Relaxed structures from a DFT study of CO2 adsorbed on Si-terminated tetragonal MoSi2(112)

They can include metastable forms and reference structures, such as a clean host or a free molecule. Learned potentials proposed many of the starting structures, and made any amorphous part.

A slab (CMo24O2Si60), relaxed in rev-vdW-DF2 with the first 48 atoms held:
87
Lattice="12.8556 0 0 -3.222 9.6417 0 0 0 25" pbc="T T F"
Si 3.178 3.18 6
Si 9.606 3.18 6
Si -0.039 6.394 6
Si 6.389 6.394 6
Si 3.172 9.608 6
Si 9.6 9.608 6
Si 5.609 2.397 6.673
Si 12.036 2.397 6.673
Si 2.392 5.611 6.673
Si 8.82 5.611 6.673
Si -0.825 8.825 6.673
Si 5.603 8.825 6.673
Mo 1.581 1.583 7.321
Mo 8.009 1.583 7.321
Mo 4.793 4.797 7.321
Mo 11.22 4.797 7.321
Mo 1.576 8.011 7.321
Mo 8.004 8.011 7.321
Si 3.982 0.769 7.968
Si 10.41 0.769 7.968
Si 0.765 3.983 7.968
Si 7.193 3.983 7.968
Si 3.977 7.197 7.968
Si 10.404 7.197 7.968
Si 3.196 3.199 8.641
Si 9.624 3.199 8.641
Si -0.02 6.413 8.641
Si 6.407 6.413 8.641
Si 3.191 9.627 8.641
Si 9.619 9.627 8.641
Mo 5.597 2.385 9.289
Mo 12.024 2.385 9.289
Mo 2.38 5.599 9.289
Mo 8.808 5.599 9.289
Mo -0.836 8.813 9.289
Mo 5.591 8.813 9.289
Si 1.57 1.571 9.937
Si 7.997 1.571 9.937
Si 4.781 4.785 9.937
Si 11.209 4.785 9.937
Si 1.564 7.999 9.937
Si 7.992 7.999 9.937
Si 4 0.787 10.609
Si 10.428 0.787 10.609
Si 0.784 4.001 10.609
Si 7.212 4.001 10.609
Si 3.995 7.215 10.609
Si 10.423 7.215 10.609
Mo 3.183 3.184 11.262
Mo 9.627 3.202 11.293
Mo -0.029 6.406 11.264
Mo 6.401 6.407 11.284
Mo 3.176 9.612 11.26
Mo 9.608 9.621 11.284
Si 5.596 2.395 11.847
Si 2.406 5.609 11.844
Si -0.82 8.831 11.842
Si 5.605 8.811 11.849
Si 12.033 2.408 11.852
Si 8.828 5.612 11.852
Si -1.613 4.825 12.629
Si 7.948 1.539 12.66
Si 1.588 1.578 12.727
Si 1.571 8.008 12.728
Si 7.997 8.022 12.733
Si 4.784 4.798 12.755
Mo 4.017 0.807 13.176
Mo 10.448 0.819 13.168
Mo 0.803 4.013 13.161
Mo 7.245 4.015 13.161
Mo 4.015 7.23 13.18
Mo 10.429 7.238 13.164
Si 9.439 3.017 13.867
Si 3.167 3.208 13.859
Si -0.073 6.387 13.867
Si 6.395 6.426 13.892
Si 3.159 9.63 13.878
Si 9.615 9.616 13.893
Si 5.592 2.545 14.33
Si 2.33 5.753 14.312
Si -0.776 8.856 14.311
Si 5.583 8.969 14.326
Si -0.708 2.415 14.404
Si 8.824 5.723 14.403
C 10.261 3.844 15.382
O 11.337 3.316 15.874
O 9.722 4.915 15.874

A slab (CMo24O2Si60), relaxed in rev-vdW-DF2 with the first 48 atoms held:
87
Lattice="12.8556 0 0 -3.222 9.6417 0 0 0 25" pbc="T T F"
Si 3.178 3.18 6
Si 9.606 3.18 6
Si -0.039 6.394 6
Si 6.389 6.394 6
Si 3.172 9.608 6
Si 9.6 9.608 6
Si 5.609 2.397 6.673
Si 12.036 2.397 6.673
Si 2.392 5.611 6.673
Si 8.82 5.611 6.673
Si -0.825 8.825 6.673
Si 5.603 8.825 6.673
Mo 1.581 1.583 7.321
Mo 8.009 1.583 7.321
Mo 4.793 4.797 7.321
Mo 11.22 4.797 7.321
Mo 1.576 8.011 7.321
Mo 8.004 8.011 7.321
Si 3.982 0.769 7.968
Si 10.41 0.769 7.968
Si 0.765 3.983 7.968
Si 7.193 3.983 7.968
Si 3.977 7.197 7.968
Si 10.404 7.197 7.968
Si 3.196 3.199 8.641
Si 9.624 3.199 8.641
Si -0.02 6.413 8.641
Si 6.407 6.413 8.641
Si 3.191 9.627 8.641
Si 9.619 9.627 8.641
Mo 5.597 2.385 9.289
Mo 12.024 2.385 9.289
Mo 2.38 5.599 9.289
Mo 8.808 5.599 9.289
Mo -0.836 8.813 9.289
Mo 5.591 8.813 9.289
Si 1.57 1.571 9.937
Si 7.997 1.571 9.937
Si 4.781 4.785 9.937
Si 11.209 4.785 9.937
Si 1.564 7.999 9.937
Si 7.992 7.999 9.937
Si 4 0.787 10.609
Si 10.428 0.787 10.609
Si 0.784 4.001 10.609
Si 7.212 4.001 10.609
Si 3.995 7.215 10.609
Si 10.423 7.215 10.609
Mo 3.191 3.181 11.272
Mo 9.614 3.199 11.275
Mo -0.027 6.405 11.269
Mo 6.397 6.4 11.271
Mo 3.18 9.616 11.265
Mo 9.613 9.609 11.258
Si 2.39 5.613 11.85
Si 8.807 5.625 11.833
Si 5.602 2.397 11.859
Si 12.036 2.404 11.852
Si -0.82 8.833 11.883
Si 5.608 8.83 11.85
Si 1.603 1.566 12.707
Si 8.013 1.564 12.736
Si 4.81 4.774 12.729
Si 11.228 4.778 12.739
Si 1.615 8.03 12.666
Si 8.007 7.988 12.766
Mo 4.022 0.794 13.212
Mo 10.453 0.816 13.173
Mo 0.81 4.013 13.173
Mo 7.228 4.022 13.194
Mo -2.411 7.238 13.178
Mo 4.017 7.237 13.173
Si 0.035 6.355 13.822
Si -3.189 9.581 13.823
Si 3.208 3.111 13.88
Si 9.651 3.139 13.866
Si 6.435 6.372 13.874
Si 3.211 9.567 13.874
Si -0.565 2.272 14.334
Si 5.838 2.289 14.323
Si 2.694 5.451 14.313
Si 5.803 8.753 14.331
Si 9.107 5.451 14.363
Si -0.598 8.593 14.508
C 10.487 7.063 15.312
O 9.711 6.155 15.909
O -1.585 7.813 16.02

A slab (CMo24O2Si60), relaxed in rev-vdW-DF2 with the first 48 atoms held:
87
Lattice="12.8556 0 0 -3.222 9.6417 0 0 0 25" pbc="T T F"
Si 3.178 3.18 6
Si 9.606 3.18 6
Si -0.039 6.394 6
Si 6.389 6.394 6
Si 3.172 9.608 6
Si 9.6 9.608 6
Si 5.609 2.397 6.673
Si 12.036 2.397 6.673
Si 2.392 5.611 6.673
Si 8.82 5.611 6.673
Si -0.825 8.825 6.673
Si 5.603 8.825 6.673
Mo 1.581 1.583 7.321
Mo 8.009 1.583 7.321
Mo 4.793 4.797 7.321
Mo 11.22 4.797 7.321
Mo 1.576 8.011 7.321
Mo 8.004 8.011 7.321
Si 3.982 0.769 7.968
Si 10.41 0.769 7.968
Si 0.765 3.983 7.968
Si 7.193 3.983 7.968
Si 3.977 7.197 7.968
Si 10.404 7.197 7.968
Si 3.196 3.199 8.641
Si 9.624 3.199 8.641
Si -0.02 6.413 8.641
Si 6.407 6.413 8.641
Si 3.191 9.627 8.641
Si 9.619 9.627 8.641
Mo 5.597 2.385 9.289
Mo 12.024 2.385 9.289
Mo 2.38 5.599 9.289
Mo 8.808 5.599 9.289
Mo -0.836 8.813 9.289
Mo 5.591 8.813 9.289
Si 1.57 1.571 9.937
Si 7.997 1.571 9.937
Si 4.781 4.785 9.937
Si 11.209 4.785 9.937
Si 1.564 7.999 9.937
Si 7.992 7.999 9.937
Si 4 0.787 10.609
Si 10.428 0.787 10.609
Si 0.784 4.001 10.609
Si 7.212 4.001 10.609
Si 3.995 7.215 10.609
Si 10.423 7.215 10.609
Mo 3.187 3.193 11.264
Mo 9.611 3.188 11.263
Mo -0.022 6.404 11.289
Mo 6.391 6.404 11.261
Mo 3.184 9.609 11.259
Mo 9.627 9.634 11.312
Si 5.617 2.398 11.843
Si 12.048 2.393 11.847
Si 2.39 5.611 11.848
Si 5.602 8.818 11.849
Si 8.815 5.604 11.852
Si -0.836 8.842 11.867
Si 1.606 1.602 12.669
Si 8.004 1.579 12.726
Si 4.791 4.789 12.717
Si 11.193 4.801 12.722
Si 1.594 8.004 12.703
Si 7.972 7.993 12.703
Mo 4.035 0.796 13.145
Mo 10.43 7.226 13.139
Mo 10.465 0.808 13.173
Mo 0.797 4.018 13.176
Mo 7.228 4.019 13.177
Mo 4.01 7.234 13.178
Si 3.175 3.15 13.863
Si 9.558 3.228 13.864
Si -0.033 6.369 13.89
Si 6.371 6.422 13.869
Si 9.515 9.506 13.926
Si 3.167 9.626 13.857
Si 5.606 2.471 14.317
Si 11.896 2.627 14.318
Si 2.525 5.567 14.325
Si 8.765 5.809 14.337
Si 5.574 8.982 14.331
Si -0.588 8.699 14.384
C 0.796 0.365 15.624
O -1.295 9.309 15.865
O 0.333 1.168 16.41

A slab (CMo24O2Si60), relaxed in rev-vdW-DF2 with the first 48 atoms held:
87
Lattice="12.8556 0 0 -3.222 9.6417 0 0 0 25" pbc="T T F"
Si 3.178 3.18 6
Si 9.606 3.18 6
Si -0.039 6.394 6
Si 6.389 6.394 6
Si 3.172 9.608 6
Si 9.6 9.608 6
Si 5.609 2.397 6.673
Si 12.036 2.397 6.673
Si 2.392 5.611 6.673
Si 8.82 5.611 6.673
Si -0.825 8.825 6.673
Si 5.603 8.825 6.673
Mo 1.581 1.583 7.321
Mo 8.009 1.583 7.321
Mo 4.793 4.797 7.321
Mo 11.22 4.797 7.321
Mo 1.576 8.011 7.321
Mo 8.004 8.011 7.321
Si 3.982 0.769 7.968
Si 10.41 0.769 7.968
Si 0.765 3.983 7.968
Si 7.193 3.983 7.968
Si 3.977 7.197 7.968
Si 10.404 7.197 7.968
Si 3.196 3.199 8.641
Si 9.624 3.199 8.641
Si -0.02 6.413 8.641
Si 6.407 6.413 8.641
Si 3.191 9.627 8.641
Si 9.619 9.627 8.641
Mo 5.597 2.385 9.289
Mo 12.024 2.385 9.289
Mo 2.38 5.599 9.289
Mo 8.808 5.599 9.289
Mo -0.836 8.813 9.289
Mo 5.591 8.813 9.289
Si 1.57 1.571 9.937
Si 7.997 1.571 9.937
Si 4.781 4.785 9.937
Si 11.209 4.785 9.937
Si 1.564 7.999 9.937
Si 7.992 7.999 9.937
Si 4 0.787 10.609
Si 10.428 0.787 10.609
Si 0.784 4.001 10.609
Si 7.212 4.001 10.609
Si 3.995 7.215 10.609
Si 10.423 7.215 10.609
Mo 3.186 3.185 11.238
Mo 9.617 3.193 11.27
Mo -0.02 6.407 11.294
Mo 6.396 6.405 11.292
Mo 3.177 9.612 11.261
Mo 9.606 9.618 11.266
Si 12.045 2.399 11.845
Si 2.427 5.585 11.844
Si -0.815 8.823 11.85
Si 5.553 8.857 11.835
Si 5.612 2.404 11.851
Si 8.796 5.611 11.865
Si 8.056 8.01 12.616
Si 1.586 1.596 12.741
Si 4.78 4.758 12.704
Si 11.216 4.786 12.696
Si 1.572 8.034 12.726
Si 8.002 1.563 12.769
Mo 4.021 0.799 13.154
Mo 10.467 0.829 13.168
Mo 0.803 4.014 13.17
Mo 7.237 4.019 13.173
Mo 4.01 7.228 13.215
Mo 10.425 7.244 13.185
Si 3.203 3.212 13.847
Si 9.616 3.177 13.869
Si -0.145 6.425 13.888
Si 3.218 9.59 13.887
Si 9.582 9.637 13.858
Si 6.343 6.211 14.156
Si 6.067 8.569 14.208
Si 5.757 2.328 14.336
Si -0.784 2.498 14.324
Si 8.965 5.559 14.349
Si 2.112 5.925 14.325
Si -0.903 9.051 14.328
C 4.161 6.3 15.151
O 5.294 5.923 15.666
O 3.047 5.942 15.819

A slab (CMo24O2Si60), relaxed in rev-vdW-DF2 with the first 48 atoms held:
87
Lattice="12.8556 0 0 -3.222 9.6417 0 0 0 25" pbc="T T F"
Si 3.178 3.18 6
Si 9.606 3.18 6
Si -0.039 6.394 6
Si 6.389 6.394 6
Si 3.172 9.608 6
Si 9.6 9.608 6
Si 5.609 2.397 6.673
Si 12.036 2.397 6.673
Si 2.392 5.611 6.673
Si 8.82 5.611 6.673
Si -0.825 8.825 6.673
Si 5.603 8.825 6.673
Mo 1.581 1.583 7.321
Mo 8.009 1.583 7.321
Mo 4.793 4.797 7.321
Mo 11.22 4.797 7.321
Mo 1.576 8.011 7.321
Mo 8.004 8.011 7.321
Si 3.982 0.769 7.968
Si 10.41 0.769 7.968
Si 0.765 3.983 7.968
Si 7.193 3.983 7.968
Si 3.977 7.197 7.968
Si 10.404 7.197 7.968
Si 3.196 3.199 8.641
Si 9.624 3.199 8.641
Si -0.02 6.413 8.641
Si 6.407 6.413 8.641
Si 3.191 9.627 8.641
Si 9.619 9.627 8.641
Mo 5.597 2.385 9.289
Mo 12.024 2.385 9.289
Mo 2.38 5.599 9.289
Mo 8.808 5.599 9.289
Mo -0.836 8.813 9.289
Mo 5.591 8.813 9.289
Si 1.57 1.571 9.937
Si 7.997 1.571 9.937
Si 4.781 4.785 9.937
Si 11.209 4.785 9.937
Si 1.564 7.999 9.937
Si 7.992 7.999 9.937
Si 4 0.787 10.609
Si 10.428 0.787 10.609
Si 0.784 4.001 10.609
Si 7.212 4.001 10.609
Si 3.995 7.215 10.609
Si 10.423 7.215 10.609
Mo 3.194 3.19 11.289
Mo 9.608 3.19 11.261
Mo -0.012 6.42 11.312
Mo 6.401 6.396 11.26
Mo 3.182 9.621 11.264
Mo 9.605 9.616 11.264
Si 5.606 2.397 11.849
Si 8.819 5.604 11.849
Si -0.813 8.821 11.847
Si 5.612 8.825 11.843
Si 12.032 2.39 11.852
Si 2.38 5.628 11.867
Si 1.554 1.587 12.722
Si 8.008 1.575 12.716
Si 4.81 4.79 12.703
Si 11.189 4.779 12.702
Si 1.6 8.03 12.668
Si 7.999 8.007 12.726
Mo 0.791 4.012 13.139
Mo 4.03 7.224 13.145
Mo 4.013 0.804 13.177
Mo 10.444 0.806 13.177
Mo 7.226 4.02 13.178
Mo -2.396 7.235 13.173
Si 12.775 0.014 13.864
Si 3.184 3.154 13.89
Si 9.587 3.209 13.868
Si -0.124 6.291 13.925
Si 6.383 6.413 13.857
Si 3.169 9.578 13.863
Si 5.742 2.353 14.325
Si 11.981 2.596 14.337
Si 8.788 5.77 14.331
Si 5.599 8.901 14.317
Si -0.965 9.055 14.318
Si 2.63 5.484 14.385
C 0.791 6.794 15.623
O 1.922 6.096 15.865
O 0.329 7.598 16.408
